Relaxed structures from a DFT study of Pt(MeCp)(CH3)2 adsorbed on Si-terminated PtSi(011) (axes b < a < c)

They can include metastable forms and reference structures, such as a clean host or a free molecule. Learned potentials proposed many of the starting structures, and made any amorphous part.

A slab (C8H13Pt49Si48), relaxed in rev-vdW-DF2 with the first 48 atoms held:
118
Lattice="13.2958 0 0 -5.9615 11.8844 0 0 0 27.5" pbc="T T F"
Si 6.135 1.099 6
Si 12.101 1.52 6
Si 1.321 4.07 6
Si 7.286 4.491 6
Si -3.494 7.041 6
Si 2.472 7.462 6
Si 4.988 10.012 6
Si -2.342 10.433 6
Pt 3.877 0.831 6.859
Pt 8.06 2.352 6.859
Pt -0.938 3.802 6.859
Pt 3.245 5.323 6.859
Pt 7.544 6.773 6.859
Pt -1.569 8.294 6.859
Pt 2.729 9.744 6.859
Pt 6.912 11.265 6.859
Pt 10.164 0.376 7.21
Pt 1.167 1.826 7.21
Pt 5.35 3.347 7.21
Pt 9.648 4.797 7.21
Pt 0.535 6.318 7.21
Pt 4.834 7.768 7.21
Pt -4.279 9.289 7.21
Pt 0.019 10.739 7.21
Si 7.906 0.108 8.069
Si 10.422 2.658 8.069
Si 3.091 3.079 8.069
Si 5.607 5.629 8.069
Si -1.723 6.051 8.069
Si 0.793 8.601 8.069
Si 6.758 9.022 8.069
Si -4.021 11.572 8.069
Si 4.608 0.151 9.099
Si 7.124 2.701 9.099
Si -0.206 3.122 9.099
Si 2.31 5.672 9.099
Si 8.275 6.093 9.099
Si -2.505 8.643 9.099
Si 3.461 9.065 9.099
Si 5.977 11.615 9.099
Pt 0.567 0.984 9.958
Pt 4.866 2.433 9.958
Pt 9.049 3.955 9.958
Pt 0.051 5.405 9.958
Pt 4.234 6.926 9.958
Pt 8.533 8.376 9.958
Pt -0.58 9.897 9.958
Pt 3.719 11.347 9.958
Pt 6.944 0.477 10.278
Pt 11.17 1.972 10.257
Pt 2.14 3.441 10.269
Pt 6.36 4.938 10.258
Pt -2.679 6.414 10.265
Pt 1.546 7.907 10.26
Pt 5.804 9.386 10.263
Pt -3.266 10.881 10.264
Si 2.851 1.296 11.124
Si 8.917 1.664 11.125
Si -1.952 4.273 11.109
Si 4.131 4.606 11.116
Si 6.51 7.243 11.113
Si -0.687 7.581 11.115
Si 1.697 10.213 11.095
Si 7.8 10.549 11.125
Si -0.422 1.212 12.275
Si 5.559 1.619 12.295
Si 8.041 4.189 12.289
Si 0.729 4.602 12.282
Si 3.25 7.153 12.281
Si 9.199 7.584 12.287
Si -1.568 10.124 12.291
Si 4.394 10.546 12.296
Pt 10.533 0.974 12.975
Pt 1.555 2.415 13.049
Pt 5.721 3.931 13.025
Pt 0.928 6.906 13.023
Pt -3.896 9.89 13.043
Pt 10.028 5.386 13.052
Pt 5.211 8.37 13.064
Pt 0.406 11.319 13.113
Pt 3.6 0.414 13.201
Pt -1.217 3.396 13.199
Pt 3.031 4.856 13.201
Pt 7.238 6.37 13.19
Pt -1.794 7.816 13.197
Pt 2.426 9.334 13.174
Pt 6.696 10.808 13.212
Pt 7.845 1.912 13.294
Si 9.82 3.146 14.094
Si 0.146 9.037 14.12
Si 2.674 11.658 14.132
Si 1.311 0.165 14.165
Si 3.823 2.701 14.176
Si -0.976 5.681 14.178
Si 4.956 6.108 14.162
Si 7.494 8.658 14.174
H 8.076 5.194 15.718
H 6.801 3.937 15.835
H 11.214 0.529 15.94
C 3.178 11.442 15.991
H 3.561 10.402 16.051
Pt 9.082 2.734 16.219
H 0.17 11.326 16.184
C 7.745 4.301 16.267
C 10.222 0.523 16.39
H 10.263 5.029 16.859
H 0.874 9.907 16.961
C 0.78 11.002 17.047
C 2.108 11.666 17.031
H 11.354 3.64 17.204
C 10.328 4.021 17.284
H 7.61 4.557 17.33
C 9.875 1.115 17.602
C 8.529 0.68 17.957
H 0.229 11.238 17.967
H 10.562 1.628 18.273
H 9.994 4.029 18.332
H 7.981 1.008 18.841

A slab (C8H13Pt49Si48), relaxed in rev-vdW-DF2 with the first 48 atoms held:
118
Lattice="13.2958 0 0 -5.9615 11.8844 0 0 0 27.5" pbc="T T F"
Si 6.135 1.099 6
Si 12.101 1.52 6
Si 1.321 4.07 6
Si 7.286 4.491 6
Si -3.494 7.041 6
Si 2.472 7.462 6
Si 4.988 10.012 6
Si -2.342 10.433 6
Pt 3.877 0.831 6.859
Pt 8.06 2.352 6.859
Pt -0.938 3.802 6.859
Pt 3.245 5.323 6.859
Pt 7.544 6.773 6.859
Pt -1.569 8.294 6.859
Pt 2.729 9.744 6.859
Pt 6.912 11.265 6.859
Pt 10.164 0.376 7.21
Pt 1.167 1.826 7.21
Pt 5.35 3.347 7.21
Pt 9.648 4.797 7.21
Pt 0.535 6.318 7.21
Pt 4.834 7.768 7.21
Pt -4.279 9.289 7.21
Pt 0.019 10.739 7.21
Si 7.906 0.108 8.069
Si 10.422 2.658 8.069
Si 3.091 3.079 8.069
Si 5.607 5.629 8.069
Si -1.723 6.051 8.069
Si 0.793 8.601 8.069
Si 6.758 9.022 8.069
Si -4.021 11.572 8.069
Si 4.608 0.151 9.099
Si 7.124 2.701 9.099
Si -0.206 3.122 9.099
Si 2.31 5.672 9.099
Si 8.275 6.093 9.099
Si -2.505 8.643 9.099
Si 3.461 9.065 9.099
Si 5.977 11.615 9.099
Pt 0.567 0.984 9.958
Pt 4.866 2.433 9.958
Pt 9.049 3.955 9.958
Pt 0.051 5.405 9.958
Pt 4.234 6.926 9.958
Pt 8.533 8.376 9.958
Pt -0.58 9.897 9.958
Pt 3.719 11.347 9.958
Pt 6.938 0.458 10.298
Pt 11.181 1.969 10.261
Pt 2.138 3.445 10.264
Pt 6.359 4.942 10.268
Pt -2.683 6.41 10.253
Pt 1.56 7.905 10.27
Pt 5.804 9.383 10.26
Pt -3.267 10.885 10.259
Si 2.843 1.3 11.128
Si 8.934 1.663 11.082
Si -1.968 4.273 11.116
Si 4.125 4.611 11.122
Si 6.501 7.243 11.127
Si -0.682 7.58 11.072
Si 1.71 10.205 11.114
Si 7.797 10.553 11.118
Si -0.403 1.22 12.282
Si 5.525 1.633 12.294
Si 8.034 4.216 12.28
Si 0.711 4.618 12.291
Si 3.214 7.178 12.293
Si 9.166 7.596 12.278
Si -1.573 10.147 12.309
Si 4.394 10.535 12.27
Pt 10.56 0.997 13.02
Pt 1.555 2.435 13.049
Pt 5.707 3.958 13.039
Pt 10.011 5.405 13.023
Pt -3.906 9.9 13.043
Pt 0.881 6.92 13.093
Pt -1.817 7.826 13.111
Pt 5.204 8.368 13.052
Pt 3.578 0.435 13.217
Pt 7.821 1.933 13.158
Pt -1.238 3.387 13.188
Pt 3.007 4.89 13.199
Pt 7.23 6.372 13.212
Pt 2.407 9.336 13.223
Pt 6.692 10.814 13.202
Pt 0.379 11.334 13.179
Si 2.757 11.702 13.972
Si -1.019 5.674 14.126
Si 1.293 0.175 14.18
Si 3.817 2.736 14.178
Si 9.769 3.157 14.152
Si 4.949 6.116 14.177
Si 7.481 8.665 14.175
Si 0.133 9.05 14.178
H -2.44 10.065 15.841
Pt 1.967 10.799 15.853
C -0.523 8.86 16.013
H -0.916 7.831 16.063
H 3.925 9.133 16.3
C -1.48 9.94 16.34
H 9.131 1.232 16.566
H 4.494 10.792 16.71
H 7.355 1.291 16.835
C 3.668 10.077 16.801
C 8.262 0.681 16.947
C 0.644 9.115 16.914
H 1.399 8.362 17.137
C -0.937 10.794 17.257
H 4.984 1.055 17.365
H 3.387 0.284 17.459
C 0.374 10.274 17.639
C 4.437 0.184 17.765
H 3.42 9.91 17.859
H 8.427 0.416 17.999
H 0.954 10.646 18.483
H 4.49 0.245 18.863

A slab (C8H13Pt49Si48), relaxed in rev-vdW-DF2 with the first 48 atoms held:
118
Lattice="13.2958 0 0 -5.9615 11.8844 0 0 0 27.5" pbc="T T F"
Si 6.135 1.099 6
Si 12.101 1.52 6
Si 1.321 4.07 6
Si 7.286 4.491 6
Si -3.494 7.041 6
Si 2.472 7.462 6
Si 4.988 10.012 6
Si -2.342 10.433 6
Pt 3.877 0.831 6.859
Pt 8.06 2.352 6.859
Pt -0.938 3.802 6.859
Pt 3.245 5.323 6.859
Pt 7.544 6.773 6.859
Pt -1.569 8.294 6.859
Pt 2.729 9.744 6.859
Pt 6.912 11.265 6.859
Pt 10.164 0.376 7.21
Pt 1.167 1.826 7.21
Pt 5.35 3.347 7.21
Pt 9.648 4.797 7.21
Pt 0.535 6.318 7.21
Pt 4.834 7.768 7.21
Pt -4.279 9.289 7.21
Pt 0.019 10.739 7.21
Si 7.906 0.108 8.069
Si 10.422 2.658 8.069
Si 3.091 3.079 8.069
Si 5.607 5.629 8.069
Si -1.723 6.051 8.069
Si 0.793 8.601 8.069
Si 6.758 9.022 8.069
Si -4.021 11.572 8.069
Si 4.608 0.151 9.099
Si 7.124 2.701 9.099
Si -0.206 3.122 9.099
Si 2.31 5.672 9.099
Si 8.275 6.093 9.099
Si -2.505 8.643 9.099
Si 3.461 9.065 9.099
Si 5.977 11.615 9.099
Pt 0.567 0.984 9.958
Pt 4.866 2.433 9.958
Pt 9.049 3.955 9.958
Pt 0.051 5.405 9.958
Pt 4.234 6.926 9.958
Pt 8.533 8.376 9.958
Pt -0.58 9.897 9.958
Pt 3.719 11.347 9.958
Pt 6.938 0.457 10.298
Pt 11.181 1.968 10.262
Pt 2.138 3.445 10.264
Pt 6.358 4.943 10.268
Pt -2.683 6.41 10.253
Pt 1.56 7.905 10.27
Pt 5.804 9.383 10.26
Pt -3.268 10.885 10.259
Si 2.842 1.3 11.128
Si 8.934 1.662 11.081
Si -1.968 4.273 11.116
Si 4.124 4.612 11.122
Si 6.501 7.243 11.127
Si -0.682 7.58 11.072
Si 1.711 10.205 11.115
Si 7.796 10.553 11.117
Si -0.404 1.22 12.282
Si 5.523 1.633 12.294
Si 8.033 4.217 12.279
Si 0.71 4.619 12.291
Si 3.213 7.179 12.293
Si 9.165 7.596 12.277
Si -1.574 10.146 12.309
Si 4.393 10.535 12.271
Pt 10.559 0.997 13.021
Pt 1.554 2.436 13.049
Pt 5.706 3.958 13.039
Pt 10.011 5.405 13.022
Pt -3.908 9.9 13.042
Pt 0.881 6.921 13.093
Pt -1.818 7.826 13.11
Pt 5.203 8.369 13.053
Pt 3.576 0.435 13.217
Pt 7.819 1.934 13.155
Pt -1.239 3.388 13.188
Pt 3.007 4.891 13.199
Pt 7.229 6.373 13.212
Pt 2.407 9.338 13.225
Pt 6.691 10.815 13.202
Pt 0.377 11.334 13.179
Si 2.755 11.703 13.973
Si -1.02 5.675 14.126
Si 1.292 0.176 14.18
Si 3.815 2.737 14.178
Si 9.768 3.157 14.151
Si 4.948 6.117 14.177
Si 7.48 8.666 14.175
Si 0.132 9.051 14.18
H -2.469 10.024 15.821
Pt 1.94 10.818 15.852
C -0.532 8.855 16.012
H -0.906 7.819 16.062
C -1.51 9.919 16.328
H 3.906 9.176 16.35
H 9.064 1.274 16.555
H 4.454 10.845 16.747
H 7.285 1.309 16.804
C 3.634 10.124 16.834
C 8.199 0.714 16.933
C 0.623 9.135 16.92
H 1.388 8.395 17.155
C -0.988 10.788 17.242
H 4.886 1.049 17.325
H 3.307 0.244 17.434
C 0.329 10.294 17.635
C 4.36 0.17 17.737
H 3.373 9.968 17.891
H 8.357 0.461 17.989
H 0.898 10.683 18.479
H 4.415 0.246 18.834

A slab (C8H13Pt49Si48), relaxed in rev-vdW-DF2 with the first 48 atoms held:
118
Lattice="13.2958 0 0 -5.9615 11.8844 0 0 0 27.5" pbc="T T F"
Si 6.135 1.099 6
Si 12.101 1.52 6
Si 1.321 4.07 6
Si 7.286 4.491 6
Si -3.494 7.041 6
Si 2.472 7.462 6
Si 4.988 10.012 6
Si -2.342 10.433 6
Pt 3.877 0.831 6.859
Pt 8.06 2.352 6.859
Pt -0.938 3.802 6.859
Pt 3.245 5.323 6.859
Pt 7.544 6.773 6.859
Pt -1.569 8.294 6.859
Pt 2.729 9.744 6.859
Pt 6.912 11.265 6.859
Pt 10.164 0.376 7.21
Pt 1.167 1.826 7.21
Pt 5.35 3.347 7.21
Pt 9.648 4.797 7.21
Pt 0.535 6.318 7.21
Pt 4.834 7.768 7.21
Pt -4.279 9.289 7.21
Pt 0.019 10.739 7.21
Si 7.906 0.108 8.069
Si 10.422 2.658 8.069
Si 3.091 3.079 8.069
Si 5.607 5.629 8.069
Si -1.723 6.051 8.069
Si 0.793 8.601 8.069
Si 6.758 9.022 8.069
Si -4.021 11.572 8.069
Si 4.608 0.151 9.099
Si 7.124 2.701 9.099
Si -0.206 3.122 9.099
Si 2.31 5.672 9.099
Si 8.275 6.093 9.099
Si -2.505 8.643 9.099
Si 3.461 9.065 9.099
Si 5.977 11.615 9.099
Pt 0.567 0.984 9.958
Pt 4.866 2.433 9.958
Pt 9.049 3.955 9.958
Pt 0.051 5.405 9.958
Pt 4.234 6.926 9.958
Pt 8.533 8.376 9.958
Pt -0.58 9.897 9.958
Pt 3.719 11.347 9.958
Pt 6.941 0.483 10.271
Pt 11.17 1.952 10.293
Pt 2.14 3.443 10.268
Pt 6.359 4.939 10.261
Pt -2.68 6.419 10.262
Pt 1.544 7.903 10.253
Pt 5.806 9.387 10.26
Pt -3.268 10.883 10.265
Si 2.845 1.298 11.122
Si 8.932 1.648 11.114
Si -1.946 4.274 11.086
Si 4.132 4.602 11.126
Si 6.509 7.244 11.119
Si -0.686 7.583 11.117
Si 1.694 10.215 11.071
Si 7.794 10.552 11.128
Si -0.446 1.214 12.294
Si 5.546 1.632 12.291
Si 8.022 4.191 12.272
Si 0.74 4.614 12.28
Si 3.254 7.142 12.278
Si 9.18 7.609 12.281
Si -1.582 10.127 12.29
Si 4.386 10.57 12.309
Pt 1.553 2.417 13.039
Pt 5.72 3.944 13.049
Pt 10.025 5.423 13.022
Pt 0.918 6.914 13.024
Pt 5.211 8.376 13.05
Pt -3.91 9.906 13.048
Pt 2.422 9.314 13.114
Pt 0.398 11.313 13.085
Pt 3.596 0.419 13.197
Pt 10.527 0.966 13.17
Pt 7.833 1.881 13.224
Pt -1.204 3.401 13.166
Pt 3.029 4.861 13.211
Pt 7.238 6.372 13.203
Pt -1.806 7.834 13.189
Pt 6.69 10.822 13.218
Si 9.806 3.245 13.984
Si 0.139 9.057 14.129
Si 1.309 0.18 14.174
Si 3.82 2.706 14.18
Si -0.984 5.689 14.159
Si 4.964 6.112 14.175
Si 7.481 8.661 14.177
Si 2.636 11.608 14.167
Pt 9.2 2.225 15.876
H 2.114 10.061 16.025
H 4.824 10.1 16.019
C 2.725 10.98 16.014
H 6.152 0.579 16.098
H 6.869 3.338 16.179
H 8.132 4.6 16.419
C 4.128 10.806 16.469
C 7.832 3.571 16.652
H 10.812 4.244 16.662
C 8.128 0.186 16.889
H 11.552 2.633 16.963
C 10.632 3.229 17.038
C 6.662 0.416 17.061
C 4.404 11.72 17.437
H 0.239 11.407 17.518
C 9.169 0.624 17.707
H 6.458 1.274 17.715
H 7.791 3.421 17.74
H 5.366 11.872 17.923
H 10.281 3.274 18.077
H 9.048 1.298 18.556

A slab (C8H13Pt49Si48), relaxed in rev-vdW-DF2 with the first 48 atoms held:
118
Lattice="13.2958 0 0 -5.9615 11.8844 0 0 0 27.5" pbc="T T F"
Si 6.135 1.099 6
Si 12.101 1.52 6
Si 1.321 4.07 6
Si 7.286 4.491 6
Si -3.494 7.041 6
Si 2.472 7.462 6
Si 4.988 10.012 6
Si -2.342 10.433 6
Pt 3.877 0.831 6.859
Pt 8.06 2.352 6.859
Pt -0.938 3.802 6.859
Pt 3.245 5.323 6.859
Pt 7.544 6.773 6.859
Pt -1.569 8.294 6.859
Pt 2.729 9.744 6.859
Pt 6.912 11.265 6.859
Pt 10.164 0.376 7.21
Pt 1.167 1.826 7.21
Pt 5.35 3.347 7.21
Pt 9.648 4.797 7.21
Pt 0.535 6.318 7.21
Pt 4.834 7.768 7.21
Pt -4.279 9.289 7.21
Pt 0.019 10.739 7.21
Si 7.906 0.108 8.069
Si 10.422 2.658 8.069
Si 3.091 3.079 8.069
Si 5.607 5.629 8.069
Si -1.723 6.051 8.069
Si 0.793 8.601 8.069
Si 6.758 9.022 8.069
Si -4.021 11.572 8.069
Si 4.608 0.151 9.099
Si 7.124 2.701 9.099
Si -0.206 3.122 9.099
Si 2.31 5.672 9.099
Si 8.275 6.093 9.099
Si -2.505 8.643 9.099
Si 3.461 9.065 9.099
Si 5.977 11.615 9.099
Pt 0.567 0.984 9.958
Pt 4.866 2.433 9.958
Pt 9.049 3.955 9.958
Pt 0.051 5.405 9.958
Pt 4.234 6.926 9.958
Pt 8.533 8.376 9.958
Pt -0.58 9.897 9.958
Pt 3.719 11.347 9.958
Pt 6.95 0.471 10.257
Pt 11.174 1.969 10.263
Pt 2.141 3.446 10.254
Pt 6.359 4.938 10.271
Pt -2.679 6.417 10.264
Pt 1.543 7.911 10.268
Pt 5.8 9.382 10.26
Pt -3.26 10.879 10.276
Si 2.877 1.294 11.112
Si 8.941 1.64 11.113
Si -1.977 4.275 11.126
Si 4.122 4.625 11.118
Si 6.509 7.242 11.123
Si -0.692 7.585 11.124
Si 1.693 10.213 11.115
Si 7.796 10.545 11.093
Si -0.46 1.232 12.286
Si 5.527 1.641 12.29
Si 8.035 4.199 12.291
Si 0.699 4.628 12.275
Si 3.219 7.166 12.286
Si 9.173 7.597 12.296
Si -1.615 10.146 12.296
Si 4.365 10.563 12.28
Pt 1.534 2.432 12.962
Pt 10.01 5.41 13.043
Pt 5.189 8.377 13.035
Pt 0.379 11.332 13.019
Pt 10.53 0.981 13.06
Pt 5.703 3.946 13.07
Pt 0.892 6.929 13.05
Pt -3.934 9.895 13.114
Pt 7.835 1.9 13.191
Pt -1.252 3.405 13.212
Pt 3.011 4.885 13.211
Pt 7.219 6.364 13.208
Pt -1.817 7.858 13.199
Pt 2.412 9.341 13.2
Pt 6.681 10.804 13.164
Pt 3.576 0.437 13.266
Si 1.301 0.205 14.082
Si 3.78 2.738 14.112
Si 9.766 3.153 14.172
Si -1.014 5.702 14.165
Si 4.942 6.131 14.18
Si 7.454 8.652 14.163
Si 0.13 9.084 14.173
Si 2.664 11.623 14.159
H 6.4 1.999 15.697
H 5.797 0.316 15.828
C 0.877 0.541 15.926
H 13.067 0.453 15.982
H 0.858 2.82 16.09
Pt 3.749 1.856 16.242
C 5.74 1.325 16.261
C 1.3 1.888 16.446
H 5.356 3.911 16.716
H -4.445 10.393 16.754
C -4.428 11.476 16.875
C 4.452 3.552 17.221
H 3.663 4.314 17.169
H 6.052 1.313 17.318
C 1.925 1.726 17.689
C 2.141 0.283 17.88
H 4.68 3.292 18.263
H 1.881 3.748 18.454
H -3.284 11.737 18.725
C 1.946 2.714 18.813
H 1.065 2.526 19.45
H 2.837 2.612 19.448

A slab (C8H13Pt49Si48), relaxed in rev-vdW-DF2 with the first 48 atoms held:
118
Lattice="13.2958 0 0 -5.9615 11.8844 0 0 0 27.5" pbc="T T F"
Si 6.135 1.099 6
Si 12.101 1.52 6
Si 1.321 4.07 6
Si 7.286 4.491 6
Si -3.494 7.041 6
Si 2.472 7.462 6
Si 4.988 10.012 6
Si -2.342 10.433 6
Pt 3.877 0.831 6.859
Pt 8.06 2.352 6.859
Pt -0.938 3.802 6.859
Pt 3.245 5.323 6.859
Pt 7.544 6.773 6.859
Pt -1.569 8.294 6.859
Pt 2.729 9.744 6.859
Pt 6.912 11.265 6.859
Pt 10.164 0.376 7.21
Pt 1.167 1.826 7.21
Pt 5.35 3.347 7.21
Pt 9.648 4.797 7.21
Pt 0.535 6.318 7.21
Pt 4.834 7.768 7.21
Pt -4.279 9.289 7.21
Pt 0.019 10.739 7.21
Si 7.906 0.108 8.069
Si 10.422 2.658 8.069
Si 3.091 3.079 8.069
Si 5.607 5.629 8.069
Si -1.723 6.051 8.069
Si 0.793 8.601 8.069
Si 6.758 9.022 8.069
Si -4.021 11.572 8.069
Si 4.608 0.151 9.099
Si 7.124 2.701 9.099
Si -0.206 3.122 9.099
Si 2.31 5.672 9.099
Si 8.275 6.093 9.099
Si -2.505 8.643 9.099
Si 3.461 9.065 9.099
Si 5.977 11.615 9.099
Pt 0.567 0.984 9.958
Pt 4.866 2.433 9.958
Pt 9.049 3.955 9.958
Pt 0.051 5.405 9.958
Pt 4.234 6.926 9.958
Pt 8.533 8.376 9.958
Pt -0.58 9.897 9.958
Pt 3.719 11.347 9.958
Pt 6.942 0.492 10.284
Pt 11.168 1.969 10.253
Pt 2.148 3.442 10.276
Pt 6.36 4.922 10.261
Pt -2.673 6.41 10.253
Pt 1.545 7.909 10.257
Pt 5.802 9.394 10.256
Pt -3.271 10.875 10.278
Si 6.545 7.236 11.041
Si 2.86 1.294 11.13
Si 8.936 1.648 11.138
Si -1.96 4.266 11.117
Si 4.14 4.59 11.144
Si -0.688 7.578 11.121
Si 1.669 10.231 11.1
Si 7.791 10.565 11.15
Si 4.39 10.559 12.216
Si -0.393 1.225 12.285
Si 5.578 1.623 12.325
Si 8.05 4.146 12.304
Si 0.742 4.598 12.29
Si 3.235 7.123 12.275
Si 9.216 7.585 12.296
Si -1.56 10.142 12.308
Pt 10.573 0.968 12.994
Pt 10.032 5.387 13.018
Pt 0.909 6.885 13.045
Pt 5.221 8.379 12.964
Pt 1.579 2.433 13.057
Pt 5.725 3.932 13.104
Pt 7.251 6.359 13.114
Pt 2.43 9.273 13.118
Pt -3.92 9.875 13.096
Pt 0.446 11.319 13.116
Pt 3.599 0.409 13.214
Pt -1.216 3.383 13.194
Pt -1.779 7.837 13.212
Pt 7.896 1.87 13.276
Pt 3.064 4.884 13.259
Pt 6.665 10.839 13.268
Si 5.014 6.2 14.143
Si 7.424 8.665 14.118
Si 0.174 9.071 14.14
Si 1.302 0.173 14.165
Si 3.843 2.699 14.178
Si 9.819 3.128 14.161
Si -1.002 5.666 14.171
Si 2.82 11.541 14.186
Pt 4.362 9.829 15.291
H 9.649 6.963 15.877
C 5.224 6.756 16.002
C 7.109 8.332 15.992
C 5.576 8.266 16.192
H 11.488 0.045 16.299
H 2.577 8.248 16.32
C 6.517 6.093 16.392
C 7.565 6.953 16.388
H 6.6 5.023 16.6
H 4.352 6.444 16.596
H 7.58 9.146 16.57
C 8.987 6.652 16.706
C 2.929 9.229 16.668
H 2.096 9.943 16.69
C 4.977 11.124 16.801
H 9.148 5.581 16.887
H 5.393 8.476 17.261
H 4.114 11.53 17.343
H 5.632 10.581 17.495
H 9.315 7.217 17.595
H 3.379 9.148 17.666
